Relaxed surfaces of Ni5SiBi (Cmcm)

Miller indices refer to the conventional cell with roughly a = 3.5 Å, b = 30.5 Å, c = 3.5 Å. A slab's termination, or an adsorbate's site, needn't be the most stable one. Unless it was free, the lattice is the bulk crystal's, which may come from another functional.

A (010) slab (2 Bi, 10 Ni and 2 Si atoms), relaxed in RPBE:
14
Lattice="3.4567 0 0 0 3.4733 0 0 0 27.0933" pbc="T T F"
Bi 0 2.605 7.002
Ni 0 0.868 9.074
Ni 1.728 2.605 9.076
Si 1.728 0.868 10.837
Ni 0 2.605 10.849
Ni 0 0.868 12.636
Ni 1.728 2.605 12.614
Ni 1.728 0.868 14.48
Ni 0 2.605 14.457
Ni 0 0.868 16.245
Si 1.728 2.605 16.257
Ni 1.728 0.868 18.017
Ni 0 2.605 18.019
Bi 0 0.868 20.091

A (010) slab with O added as an adsorbate (8 Bi, 40 Ni, 1 O and 8 Si atoms), relaxed in RPBE with the first 44 atoms held:
57
Lattice="0 6.9466 0 -6.9135 -3.4733 0 0 0 27.0933" pbc="T T F"
Bi -3.457 -0.868 5.752
Bi -3.457 2.605 5.752
Bi 0 2.605 5.752
Bi 0 6.078 5.752
Ni -5.185 -0.868 7.826
Ni -1.728 -0.868 7.826
Ni -3.457 0.868 7.824
Ni 0 0.868 7.824
Ni -5.185 2.605 7.826
Ni -1.728 2.605 7.826
Ni -3.457 4.342 7.824
Ni 0 4.342 7.824
Si -5.185 -2.605 9.587
Ni -3.457 -0.868 9.599
Si -5.185 0.868 9.587
Si -1.728 0.868 9.587
Ni -3.457 2.605 9.599
Ni 0 2.605 9.599
Si -1.728 4.342 9.587
Ni 0 6.078 9.599
Ni -5.185 -0.868 11.364
Ni -1.728 -0.868 11.364
Ni -3.457 0.868 11.386
Ni 0 0.868 11.386
Ni -5.185 2.605 11.364
Ni -1.728 2.605 11.364
Ni -3.457 4.342 11.386
Ni 0 4.342 11.386
Ni -5.185 -2.605 13.23
Ni -3.457 -0.868 13.207
Ni -5.185 0.868 13.23
Ni -1.728 0.868 13.23
Ni -3.457 2.605 13.207
Ni 0 2.605 13.207
Ni -1.728 4.342 13.23
Ni 0 6.078 13.207
Si -5.185 -0.868 15.007
Si -1.728 -0.868 15.007
Ni -3.457 0.868 14.995
Ni 0 0.868 14.995
Si -5.185 2.605 15.007
Si -1.728 2.605 15.007
Ni -3.457 4.342 14.995
Ni 0 4.342 14.995
Ni 0 6.078 16.648
Ni -5.205 -2.598 16.794
Ni -3.456 -0.868 16.767
Ni -5.205 0.861 16.794
Ni -1.709 0.876 16.794
Ni -3.457 2.605 16.767
Ni 0 2.605 16.758
Ni -1.709 4.334 16.794
Bi 0 0.829 18.949
Bi -3.457 0.868 18.853
Bi -3.457 4.342 18.853
Bi 0 4.381 18.949
O 0 2.605 20.159

A (010) slab with O added as an adsorbate (8 Bi, 40 Ni, 1 O and 8 Si atoms), relaxed in RPBE with the first 44 atoms held:
57
Lattice="0 6.9466 0 -6.9135 -3.4733 0 0 0 27.0933" pbc="T T F"
Bi -3.457 -0.868 5.752
Bi -3.457 2.605 5.752
Bi 0 2.605 5.752
Bi 0 6.078 5.752
Ni -5.185 -0.868 7.826
Ni -1.728 -0.868 7.826
Ni -3.457 0.868 7.824
Ni 0 0.868 7.824
Ni -5.185 2.605 7.826
Ni -1.728 2.605 7.826
Ni -3.457 4.342 7.824
Ni 0 4.342 7.824
Si -5.185 -2.605 9.587
Ni -3.457 -0.868 9.599
Si -5.185 0.868 9.587
Si -1.728 0.868 9.587
Ni -3.457 2.605 9.599
Ni 0 2.605 9.599
Si -1.728 4.342 9.587
Ni 0 6.078 9.599
Ni -5.185 -0.868 11.364
Ni -1.728 -0.868 11.364
Ni -3.457 0.868 11.386
Ni 0 0.868 11.386
Ni -5.185 2.605 11.364
Ni -1.728 2.605 11.364
Ni -3.457 4.342 11.386
Ni 0 4.342 11.386
Ni -5.185 -2.605 13.23
Ni -3.457 -0.868 13.207
Ni -5.185 0.868 13.23
Ni -1.728 0.868 13.23
Ni -3.457 2.605 13.207
Ni 0 2.605 13.207
Ni -1.728 4.342 13.23
Ni 0 6.078 13.207
Si -5.185 -0.868 15.007
Si -1.728 -0.868 15.007
Ni -3.457 0.868 14.995
Ni 0 0.868 14.995
Si -5.185 2.605 15.007
Si -1.728 2.605 15.007
Ni -3.457 4.342 14.995
Ni 0 4.342 14.995
Ni -5.207 0.867 16.708
Ni -5.163 4.34 16.707
Ni -1.728 4.343 16.739
Ni -6.911 -0.896 16.803
Ni -3.461 -0.842 16.799
Ni -1.728 0.866 16.76
Ni -6.91 2.631 16.799
Ni -3.459 2.578 16.803
Bi -3.379 4.344 18.846
Bi -0.078 4.342 18.847
Bi -6.813 -2.606 18.971
Bi -3.557 0.87 18.971
O -1.728 0.871 20.102

A (010) slab with OH added as an adsorbate (8 Bi, 1 H, 40 Ni, 1 O and 8 Si atoms), relaxed in RPBE with the first 44 atoms held:
58
Lattice="0 6.9466 0 -6.9135 -3.4733 0 0 0 27.0933" pbc="T T F"
Bi -3.457 -0.868 5.752
Bi -3.457 2.605 5.752
Bi 0 2.605 5.752
Bi 0 6.078 5.752
Ni -5.185 -0.868 7.826
Ni -1.728 -0.868 7.826
Ni -3.457 0.868 7.824
Ni 0 0.868 7.824
Ni -5.185 2.605 7.826
Ni -1.728 2.605 7.826
Ni -3.457 4.342 7.824
Ni 0 4.342 7.824
Si -5.185 -2.605 9.587
Ni -3.457 -0.868 9.599
Si -5.185 0.868 9.587
Si -1.728 0.868 9.587
Ni -3.457 2.605 9.599
Ni 0 2.605 9.599
Si -1.728 4.342 9.587
Ni 0 6.078 9.599
Ni -5.185 -0.868 11.364
Ni -1.728 -0.868 11.364
Ni -3.457 0.868 11.386
Ni 0 0.868 11.386
Ni -5.185 2.605 11.364
Ni -1.728 2.605 11.364
Ni -3.457 4.342 11.386
Ni 0 4.342 11.386
Ni -5.185 -2.605 13.23
Ni -3.457 -0.868 13.207
Ni -5.185 0.868 13.23
Ni -1.728 0.868 13.23
Ni -3.457 2.605 13.207
Ni 0 2.605 13.207
Ni -1.728 4.342 13.23
Ni 0 6.078 13.207
Si -5.185 -0.868 15.007
Si -1.728 -0.868 15.007
Ni -3.457 0.868 14.995
Ni 0 0.868 14.995
Si -5.185 2.605 15.007
Si -1.728 2.605 15.007
Ni -3.457 4.342 14.995
Ni 0 4.342 14.995
Ni -5.187 -2.605 16.748
Ni -3.472 -0.866 16.749
Ni -5.188 0.869 16.748
Ni -6.901 2.605 16.745
Ni -6.911 -0.87 16.797
Ni -1.729 0.858 16.791
Ni -3.462 2.605 16.793
Ni -1.729 4.351 16.786
Bi -3.461 0.885 18.866
Bi -0.003 0.872 18.869
Bi -3.462 4.342 18.857
Bi -0.005 4.33 18.865
O -1.698 2.572 20.208
H -1.671 2.557 21.184

A (010) slab with OH added as an adsorbate (8 Bi, 1 H, 40 Ni, 1 O and 8 Si atoms), relaxed in RPBE with the first 44 atoms held:
58
Lattice="0 6.9466 0 -6.9135 -3.4733 0 0 0 27.0933" pbc="T T F"
Bi -3.457 -0.868 5.752
Bi -3.457 2.605 5.752
Bi 0 2.605 5.752
Bi 0 6.078 5.752
Ni -5.185 -0.868 7.826
Ni -1.728 -0.868 7.826
Ni -3.457 0.868 7.824
Ni 0 0.868 7.824
Ni -5.185 2.605 7.826
Ni -1.728 2.605 7.826
Ni -3.457 4.342 7.824
Ni 0 4.342 7.824
Si -5.185 -2.605 9.587
Ni -3.457 -0.868 9.599
Si -5.185 0.868 9.587
Si -1.728 0.868 9.587
Ni -3.457 2.605 9.599
Ni 0 2.605 9.599
Si -1.728 4.342 9.587
Ni 0 6.078 9.599
Ni -5.185 -0.868 11.364
Ni -1.728 -0.868 11.364
Ni -3.457 0.868 11.386
Ni 0 0.868 11.386
Ni -5.185 2.605 11.364
Ni -1.728 2.605 11.364
Ni -3.457 4.342 11.386
Ni 0 4.342 11.386
Ni -5.185 -2.605 13.23
Ni -3.457 -0.868 13.207
Ni -5.185 0.868 13.23
Ni -1.728 0.868 13.23
Ni -3.457 2.605 13.207
Ni 0 2.605 13.207
Ni -1.728 4.342 13.23
Ni 0 6.078 13.207
Si -5.185 -0.868 15.007
Si -1.728 -0.868 15.007
Ni -3.457 0.868 14.995
Ni 0 0.868 14.995
Si -5.185 2.605 15.007
Si -1.728 2.605 15.007
Ni -3.457 4.342 14.995
Ni 0 4.342 14.995
Ni 0 2.598 16.686
Ni -5.196 -2.604 16.777
Ni -3.446 -0.872 16.772
Ni -5.189 0.855 16.767
Ni -1.718 0.87 16.777
Ni -3.467 2.601 16.772
Ni -1.724 4.329 16.767
Ni 0 6.082 16.824
Bi -3.46 0.869 18.846
Bi -3.453 4.342 18.846
Bi 0 0.877 18.949
Bi 0 4.275 18.85
O 0 6.21 20.67
H 0 6.56 21.578
